Relaxed structures: La2TeSeH2

In La2TeSeH2, a fraction x of the H atoms was replaced by F. Every composition used one cell of 12 atoms with 4 of these sites, and the atoms and the lattice relaxed.

La2TeSeH2 (P-6m2), relaxed in HSE06:
{"group": "P-6m2", "cell": {"a": 4.149, "c": 8.533}, "sites": [["H", "2h", "1/3", "2/3", 0.256], ["La", "2i", "2/3", "1/3", 0.2614], ["Se", "1b", 0, 0, 0.5], ["Te", "1a", 0, 0, 0]]}

La2TeSeH2 (P-6m2), relaxed in r2SCAN+rVV10:
{"group": "P-6m2", "cell": {"a": 4.148, "c": 8.544}, "sites": [["H", "2h", "1/3", "2/3", 0.2568], ["La", "2i", "2/3", "1/3", 0.2618], ["Se", "1b", 0, 0, 0.5], ["Te", "1a", 0, 0, 0]]}

La4Te2Se2H3F (Cm), relaxed in PBEsol:
{"group": "Cm", "cell": {"a": 18.382, "b": 4.133, "c": 7.177, "beta": 112.96}, "sites": [["F", "2a", 0.0059, 0.5, 0.1707], ["H", "2a", 0.0024, 0, 0.6707], ["H", "2a", 0.2465, 0.5, 0.4132], ["H", "2a", 0.2477, 0, 0.9152], ["La", "2a", 0.0053, 0, 0.0032], ["La", "2a", 0.006, 0.5, 0.5073], ["La", "2a", 0.2427, 0, 0.2428], ["La", "2a", 0.245, 0.5, 0.7454], ["Se", "2a", 0.125, 0.5, 0.9518], ["Se", "2a", 0.1276, 0, 0.4676], ["Te", "2a", 0.3721, 0.5, 0.2112], ["Te", "2a", 0.3738, 0, 0.701]]}

La4Te2Se2H3F (Cm), relaxed in r2SCAN:
{"group": "Cm", "cell": {"a": 18.717, "b": 4.189, "c": 7.269, "beta": 112.83}, "sites": [["F", "2a", 0.0061, 0.5, 0.1712], ["H", "2a", 0.0035, 0, 0.6718], ["H", "2a", 0.2455, 0.5, 0.412], ["H", "2a", 0.2466, 0, 0.914], ["La", "2a", 0.0055, 0, 0.0032], ["La", "2a", 0.006, 0.5, 0.5078], ["La", "2a", 0.2433, 0, 0.2433], ["La", "2a", 0.2446, 0.5, 0.7448], ["Se", "2a", 0.1249, 0.5, 0.953], ["Se", "2a", 0.1271, 0, 0.4657], ["Te", "2a", 0.3727, 0.5, 0.2103], ["Te", "2a", 0.3741, 0, 0.7029]]}

La2TeSeHF (Imm2), relaxed in PBEsol:
{"group": "Imm2", "cell": {"a": 4.153, "b": 17.035, "c": 7.231}, "sites": [["F", "4d", 0, 0.3701, 0.6655], ["H", "4d", 0, 0.1285, 0.6685], ["La", "4d", 0, 0.1298, 0.9986], ["La", "4d", 0, 0.3679, 0.0013], ["Se", "4d", 0, 0.2526, 0.3321], ["Te", "2a", 0, 0, 0.3459], ["Te", "2b", 0, 0.5, 0.3221]]}

La2TeSeHF (Imm2), relaxed in r2SCAN:
{"group": "Imm2", "cell": {"a": 4.208, "b": 17.34, "c": 7.315}, "sites": [["F", "4d", 0, 0.3696, 0.3343], ["H", "4d", 0, 0.1294, 0.3318], ["La", "4d", 0, 0.1303, 0.0018], ["La", "4d", 0, 0.3684, 0.9983], ["Se", "4d", 0, 0.2522, 0.6677], ["Te", "2a", 0, 0, 0.6573], ["Te", "2b", 0, 0.5, 0.6749]]}

La2TeSeHF (Imm2), relaxed in r2SCAN+rVV10:
{"group": "Imm2", "cell": {"a": 4.191, "b": 17.247, "c": 7.286}, "sites": [["F", "4d", 0, 0.3696, 0.3343], ["H", "4d", 0, 0.1294, 0.3318], ["La", "4d", 0, 0.1303, 0.0018], ["La", "4d", 0, 0.3683, 0.9983], ["Se", "4d", 0, 0.252, 0.6676], ["Te", "2a", 0, 0, 0.6574], ["Te", "2b", 0, 0.5, 0.6749]]}

La4Te2Se2HF3 (Cm), relaxed in PBEsol:
{"group": "Cm", "cell": {"a": 18.625, "b": 4.179, "c": 7.255, "beta": 112.9}, "sites": [["F", "2a", 0.0068, 0.5, 0.1713], ["F", "2a", 0.2425, 0.5, 0.4089], ["F", "2a", 0.2456, 0, 0.913], ["H", "2a", 0.0033, 0, 0.672], ["La", "2a", 0.0059, 0, 0.0045], ["La", "2a", 0.0065, 0.5, 0.5075], ["La", "2a", 0.2435, 0, 0.2435], ["La", "2a", 0.2447, 0.5, 0.7449], ["Se", "2a", 0.1225, 0.5, 0.9491], ["Se", "2a", 0.1249, 0, 0.4651], ["Te", "2a", 0.3761, 0.5, 0.2154], ["Te", "2a", 0.3776, 0, 0.7047]]}

La4Te2Se2HF3 (Cm), relaxed in r2SCAN:
{"group": "Cm", "cell": {"a": 18.915, "b": 4.231, "c": 7.341, "beta": 112.82}, "sites": [["F", "2a", 0.0068, 0.5, 0.1716], ["F", "2a", 0.2428, 0.5, 0.4091], ["F", "2a", 0.245, 0, 0.9123], ["H", "2a", 0.0042, 0, 0.6728], ["La", "2a", 0.006, 0, 0.0042], ["La", "2a", 0.0063, 0.5, 0.5078], ["La", "2a", 0.2439, 0, 0.2439], ["La", "2a", 0.2442, 0.5, 0.7443], ["Se", "2a", 0.123, 0.5, 0.951], ["Se", "2a", 0.125, 0, 0.4637], ["Te", "2a", 0.3759, 0.5, 0.2134], ["Te", "2a", 0.377, 0, 0.7059]]}

La2TeSeF2 (Amm2), relaxed in HSE06:
{"group": "Amm2", "cell": {"a": 8.743, "b": 4.241, "c": 7.345}, "sites": [["F", "4c", 0.2623, 0, 0.3333], ["La", "4c", 0.2619, 0, 0], ["Se", "2b", 0.5, 0, 0.6667], ["Te", "2a", 0, 0, 0.6667]]}

La2TeSeF2 (Amm2), relaxed in PBEsol:
{"group": "Amm2", "cell": {"a": 8.645, "b": 4.201, "c": 7.274}, "sites": [["F", "4c", 0.2624, 0, 0.3333], ["La", "4c", 0.2622, 0, 0], ["Se", "2b", 0.5, 0, 0.6667], ["Te", "2a", 0, 0, 0.6666]]}

La2TeSeF2 (started in Amm2), relaxed in r2SCAN:
{"group": "P-6m2", "cell": {"a": 4.25, "c": 8.769}, "sites": [["F", "2h", "1/3", "2/3", 0.2626], ["La", "2i", "2/3", "1/3", 0.2622], ["Se", "1b", 0, 0, 0.5], ["Te", "1a", 0, 0, 0]]}

La2TeSeF2 (started in Amm2), relaxed in r2SCAN+rVV10:
{"group": "P-6m2", "cell": {"a": 4.233, "c": 8.719}, "sites": [["F", "2h", "1/3", "2/3", 0.2627], ["La", "2i", "2/3", "1/3", 0.2622], ["Se", "1b", 0, 0, 0.5], ["Te", "1a", 0, 0, 0]]}
